Relaxed point defects in BeO (R3m)

Each is one defect in a periodic cell, named by the atoms that it adds and removes. Nearby atoms may have rearranged, and its site needn't be the most stable one. Unless it was free, the lattice is the bulk crystal's, which may come from another functional.

Cl in place of one O atom (Be65ClO64, atomic moments summing to 0.6 μB), loosely relaxed in HSE06:
130
Lattice="-6.7163 -6.9798 0 2.6865 -9.3064 0 -1.3433 0.7755 10.9453" pbc="T T T"
Be -4.026 -11.643 0.006
Be -2.695 -9.31 0.001
Be -1.347 -6.981 0.012
Be -0.009 -4.66 0.008
Be -2.688 -4.649 0.001
O -2.679 -13.957 1.634
O -4.029 -11.638 1.648
O -1.347 -11.636 1.643
O -5.375 -9.321 1.637
O -2.696 -9.311 1.643
O -0.014 -9.307 1.63
O -6.719 -6.984 1.645
O -4.025 -6.982 1.634
O 1.335 -6.976 1.633
O -2.69 -4.655 1.646
O -0.006 -4.654 1.648
O -1.351 -2.34 1.635
O -1.347 -6.982 1.653
Be -4.032 -14.706 2.138
Be 1.31 -10.1 2.137
Be -5.349 -7.777 2.141
Be -2.686 -12.408 2.187
Be -4.029 -10.09 2.192
Be -1.353 -10.084 2.183
Be -2.686 -7.763 2.187
Be -0.002 -7.757 2.186
Be -4.029 -5.432 2.182
Be -1.346 -5.429 2.192
Be 1.338 -5.427 2.187
Be -2.695 -3.108 2.187
Be -0.006 -3.109 2.188
O -4.023 -14.714 3.772
O -5.376 -12.4 3.822
O -2.685 -12.411 3.829
O -4.03 -10.088 3.832
O -1.356 -10.087 3.819
O -5.352 -7.776 3.781
O -2.692 -7.762 3.822
O 0.001 -7.758 3.831
O -4.032 -5.437 3.829
O -1.347 -5.423 3.826
O -2.693 -3.108 3.831
O -0.003 -3.106 3.833
O -1.366 -0.798 3.771
Be -6.719 -6.986 4.022
Be -2.675 -13.953 4.36
Be -4.03 -11.637 4.372
Be -1.347 -11.63 4.369
Be -5.371 -9.33 4.365
Be -2.686 -9.307 4.385
Be -0.019 -9.315 4.359
Be -4.018 -6.984 4.362
Be -1.356 -6.975 4.361
Be 1.341 -6.965 4.36
Be -2.688 -4.658 4.372
Be -0.004 -4.665 4.389
Be -1.35 -2.348 4.362
O -4.013 -11.638 6.018
O -1.344 -11.628 6.017
O -5.359 -9.364 6.025
O -0.05 -9.36 5.98
O -2.692 -9.3 6.025
Cl -6.763 -6.965 6.021
O -4.002 -6.98 6.025
O -1.4 -6.945 5.975
O 1.372 -6.916 5.981
O -2.699 -4.655 6.023
O -0.008 -4.67 6.032
O -5.331 -4.621 6.024
O -1.359 -2.388 6.024
Be -4.02 -13.176 6.563
Be -5.361 -10.921 6.569
Be -2.682 -10.842 6.564
Be -4.017 -8.549 6.573
Be -1.297 -8.469 6.614
Be -0.026 -6.295 6.62
Be -2.669 -6.199 6.562
Be -1.354 -3.932 6.573
Be -4.007 -3.838 6.57
Be -2.697 -1.558 6.563
Be -6.717 -8.827 6.664
Be -5.139 -6.07 6.666
Be 0.882 -8.268 6.756
O -4.032 -13.194 8.214
O -5.367 -10.866 8.219
O -2.696 -10.869 8.213
O -6.716 -8.584 8.249
O -4.052 -8.534 8.215
O -2.687 -6.201 8.22
O -4.025 -3.871 8.219
O -1.355 -3.876 8.223
O -2.691 -1.546 8.213
O -1.425 -8.559 8.268
O 1.368 -8.552 8.295
O -5.334 -6.189 8.251
O -0.015 -6.132 8.275
Be -0.041 -7.74 8.668
Be -5.374 -12.406 8.777
Be -2.691 -12.411 8.758
Be -4.032 -10.088 8.761
Be -1.365 -10.088 8.771
Be -5.373 -7.768 8.772
Be -2.716 -7.759 8.779
Be -6.714 -5.429 8.779
Be -4 -5.412 8.797
Be -1.354 -5.415 8.786
Be -2.687 -3.093 8.764
Be 0 -3.148 8.797
Be -1.349 -0.787 8.778
O -5.367 -12.411 10.416
O -2.686 -12.41 10.401
O -6.718 -10.102 10.42
O -4.033 -10.084 10.405
O -1.349 -10.091 10.411
O -5.383 -7.76 10.406
O -0.015 -7.754 10.4
O -2.709 -7.75 10.416
O -6.713 -5.428 10.416
O -4.027 -5.423 10.419
O -1.36 -5.426 10.421
O -2.689 -3.104 10.405
O -1.348 -0.79 10.416
Be -4.025 -13.182 10.938
Be -2.689 -10.86 10.942
Be -6.722 -8.544 10.94
Be -1.35 -8.525 10.922
Be 1.326 -8.528 10.915
Be -5.373 -6.204 10.939
Be -0.009 -6.212 10.926
Be -2.694 -1.559 10.939

Cl in place of one O atom (Be65ClO64, charge -1), relaxed in HSE06:
130
Lattice="-6.7163 -6.9798 0 2.6865 -9.3064 0 -1.3433 0.7755 10.9453" pbc="T T T"
Be -4.026 -11.644 0.007
Be -2.696 -9.308 0.001
Be -1.347 -6.98 0.016
Be -0.01 -4.66 0.009
O -2.678 -13.956 1.637
O -4.03 -11.636 1.649
O -1.352 -11.637 1.645
O -5.375 -9.321 1.635
O -2.7 -9.312 1.642
O -0.022 -9.309 1.64
O -4.023 -6.981 1.633
O 1.334 -6.969 1.643
O -2.693 -4.652 1.644
O -0.008 -4.649 1.647
O -1.354 -2.341 1.636
O -6.713 -6.988 1.654
O -1.349 -6.979 1.657
Be -4.034 -14.709 2.137
Be 1.31 -10.096 2.136
Be -5.35 -7.776 2.143
Be -2.689 -12.408 2.191
Be -4.032 -10.09 2.195
Be -1.356 -10.083 2.187
Be -2.687 -7.765 2.19
Be -0.001 -7.758 2.19
Be -4.029 -5.432 2.185
Be -1.346 -5.424 2.194
Be 1.336 -5.425 2.19
Be -2.697 -3.104 2.189
Be -0.007 -3.106 2.191
O -4.017 -14.716 3.766
O -5.378 -12.396 3.818
O -2.688 -12.413 3.83
O -4.037 -10.093 3.824
O -1.362 -10.091 3.815
O -5.347 -7.777 3.779
O -2.697 -7.763 3.814
O -0.001 -7.756 3.831
O -4.031 -5.435 3.829
O -1.349 -5.413 3.817
O -2.696 -3.105 3.83
O -0.005 -3.097 3.825
O -1.363 -0.799 3.763
Be -6.717 -6.987 4.023
Be -2.677 -13.955 4.364
Be -4.036 -11.636 4.378
Be -1.351 -11.626 4.375
Be -5.371 -9.333 4.369
Be -2.689 -9.308 4.405
Be -0.022 -9.319 4.359
Be -4.015 -6.987 4.366
Be -1.363 -6.968 4.357
Be 1.344 -6.962 4.363
Be -2.685 -4.655 4.376
Be -0.004 -4.662 4.409
Be -1.349 -2.344 4.366
O -1.441 -6.914 5.937
O -5.302 -13.9 5.953
O -4.016 -11.642 6.017
O -1.351 -11.631 6.017
O -5.36 -9.359 6.021
O -0.028 -9.398 5.95
O -2.728 -9.324 6.007
Cl -6.746 -6.977 6.014
O -4.007 -6.977 6.023
O -5.324 -4.622 6.025
O -2.704 -4.645 6.022
O -0.005 -4.626 6.015
O -1.363 -2.387 6.022
Be -4.023 -13.175 6.556
Be -5.375 -10.928 6.56
Be -2.689 -10.824 6.558
Be -4.001 -8.557 6.566
Be -2.676 -6.192 6.555
Be -1.338 -3.941 6.566
Be -4.007 -3.835 6.569
Be -2.701 -1.558 6.555
Be -6.718 -8.832 6.66
Be -1.096 -8.342 6.702
Be -0.035 -6.523 6.705
Be -5.142 -6.073 6.665
Be 0.878 -8.269 6.757
O -4.035 -13.196 8.215
O -5.363 -10.86 8.222
O -2.703 -10.878 8.216
O -6.716 -8.591 8.248
O -4.061 -8.531 8.217
O -2.686 -6.199 8.221
O -4.028 -3.87 8.22
O -1.362 -3.867 8.226
O -2.697 -1.543 8.214
O -1.471 -8.581 8.309
O 1.414 -8.58 8.306
O -5.326 -6.188 8.252
O -0.017 -6.082 8.316
Be -0.05 -7.735 8.413
Be -5.377 -12.399 8.782
Be -2.699 -12.413 8.755
Be -4.032 -10.085 8.755
Be -1.376 -10.089 8.777
Be -5.377 -7.769 8.766
Be -2.724 -7.761 8.786
Be -6.715 -5.433 8.782
Be -3.997 -5.412 8.795
Be -1.355 -5.406 8.793
Be 0.001 -3.151 8.792
Be -2.689 -3.087 8.759
Be -1.348 -0.786 8.78
O -5.36 -12.406 10.425
O -2.687 -12.41 10.403
O -6.718 -10.103 10.42
O -4.034 -10.082 10.407
O -1.352 -10.099 10.421
O -5.387 -7.759 10.405
O -2.718 -7.743 10.427
O -6.708 -5.425 10.422
O -4.028 -5.421 10.421
O -1.366 -5.421 10.432
O -2.691 -3.103 10.406
O -1.349 -0.797 10.421
O -0.012 -7.756 10.458
Be -4.027 -13.183 10.939
Be -2.69 -10.858 10.943
Be -6.726 -8.544 10.94
Be -1.336 -8.516 10.914
Be 1.311 -8.52 10.906
Be -5.376 -6.202 10.938
Be -0.009 -6.23 10.918
Be -4.032 -3.871 10.944
Be -2.696 -1.557 10.939
